Relaxed surfaces of GeBe2Te4 (I-4)

Miller indices refer to the conventional cell with roughly a = 5.6 Å, c = 11.3 Å. A slab's termination, or an adsorbate's site, needn't be the most stable one. Unless it was free, the lattice is the bulk crystal's, which may come from another functional.

A (112) slab (8 Be, 4 Ge and 16 Te atoms), relaxed in r2SCAN+rVV10 with the first 14 atoms held:
28
Lattice="6.9875 0 0 0 8.0551 0 0 0 25.0666" pbc="T T F"
Te 1.111 2.099 10.421
Te 1.052 5.956 10.505
Te 4.818 8.004 10.529
Te 4.719 4.079 10.669
Ge 2.345 0 11.354
Be 5.838 2.014 11.354
Be 2.345 4.028 11.354
Te 5.778 6.127 13.712
Te 5.718 1.928 13.797
Te 2.496 3.976 13.821
Te 2.398 0.052 13.961
Be 0.023 0 14.645
Ge 0.023 4.028 14.645
Be 3.517 6.041 14.645
Te 3.799 1.873 6.882
Te 6.912 4.6 6.882
Te 6.804 7.425 6.883
Te 3.383 6.1 7.083
Ge 4.598 3.991 8.057
Be 4.674 7.977 8.061
Be 1.335 6.107 8.206
Te 3.434 5.885 17.09
Te 0.127 7.858 17.073
Te 3.463 1.875 17.258
Be 4.642 3.877 17.305
Te 0.044 3.993 17.298
Be 1.124 1.875 17.358
Ge 4.777 7.837 18.431

A (100) slab (8 Be, 4 Ge and 16 Te atoms), relaxed in r2SCAN+rVV10:
28
Lattice="5.6958 0 0 0 11.4201 0 0 0 25.8455" pbc="T T F"
Te 4.645 1.954 7.249
Te 0.961 3.947 7.321
Ge 0.424 11.232 8.404
Be 2.793 2.828 8.687
Be 0.191 5.285 9.137
Te 1.361 7.217 9.902
Te 4.232 10.003 9.956
Te 1.516 1.472 10.185
Te 4.122 4.205 10.16
Be 2.969 0.029 11.443
Be 5.657 8.658 11.386
Ge 2.757 5.827 11.642
Te 4.24 1.66 12.833
Te 1.592 9.921 12.824
Te 1.256 4.211 13.021
Te 4.303 7.37 13.012
Ge 0.09 0.117 14.203
Be 5.575 5.739 14.403
Be 2.887 2.948 14.46
Te 1.332 7.183 15.66
Te 4.422 9.915 15.685
Te 1.487 1.507 15.944
Te 4.311 4.293 15.889
Be 2.657 10.995 16.709
Be 0.055 8.538 17.158
Ge 2.424 5.522 17.441
Te 1.886 9.657 18.524
Te 3.899 7.664 18.597

A (114) slab (10 Be, 5 Ge and 20 Te atoms), relaxed in r2SCAN+rVV10 with the first 11 atoms held:
35
Lattice="8.0551 0 0 4.0275 9.8737 0 0 0 26.032" pbc="T T F"
Te 3.976 9.071 10.896
Te 6.127 2.383 11.848
Te 1.928 2.467 11.788
Be 2.014 0.025 11.914
Ge 4.028 3.319 13.079
Be 8.055 3.319 13.079
Te 4.079 5.925 13.126
Te 8.004 5.786 13.225
Te 9.983 9.055 14.118
Be 10.069 6.613 14.244
Te 6.127 8.971 14.177
Te 6.241 9.562 7.06
Te 10.045 8.634 7.298
Te 4.724 2.36 8.01
Te 7.508 2.512 8.095
Ge 4.05 9.763 8.358
Be 8.242 9.815 8.446
Te 5.942 5.862 9.42
Te 10.146 5.675 9.502
Be 5.972 3.499 9.763
Be 3.979 6.599 10.738
Ge 8.091 6.619 10.722
Te 8.129 9.231 10.858
Be 4.138 0.044 15.406
Ge 7.992 0.124 15.376
Te 8.223 2.751 15.494
Te 4.021 2.508 15.589
Be 6.095 3.597 15.927
Te 10.165 5.689 16.529
Be 6.291 8.382 16.734
Te 6.109 5.746 17.031
Be 4.024 6.854 17.191
Te 8.202 9.331 17.768
Te 4.257 9.098 17.861
Ge 8.455 6.704 18.338

A (213) slab (10 Be, 5 Ge and 20 Te atoms), relaxed in r2SCAN+rVV10 with the first 14 atoms held:
35
Lattice="6.9875 0 0 2.3214 12.5229 0 0 0 24.5958" pbc="T T F"
Te 2.374 11.888 10.468
Be 3.494 9.715 10.586
Te 3.373 1.218 10.803
Be 6.988 11.658 11.115
Te 7.139 3.188 11.364
Te 3.433 5.292 11.825
Ge 4.666 3.021 12.173
Te 7.04 7.137 12.585
Be 1.172 4.964 12.703
Te 3.373 8.99 12.92
Be 4.666 6.907 13.232
Te 7.139 10.96 13.481
Te 1.111 0.541 13.942
Ge 4.666 10.793 14.29
Te 2.12 1.239 6.994
Te 5.697 2.438 7.618
Ge 6.822 0.018 7.803
Te 2.14 3.933 7.896
Te 5.863 6.084 8.503
Be 3.613 2.157 8.673
Be 6.935 3.981 9.056
Te 2.504 7.943 9.264
Te 5.774 10.07 9.66
Ge 7.03 7.771 10.04
Te 4.765 2.376 14.741
Be 2.407 2.306 14.816
Be 5.803 0.161 14.893
Te 1.132 4.264 15.069
Te 4.798 6.207 15.574
Te 8.143 8.146 16.244
Be 5.795 8.156 16.385
Be 2.275 10.114 16.838
Ge 2.452 5.829 16.871
Te 4.722 10.238 16.874
Te 8.15 12.094 17.203
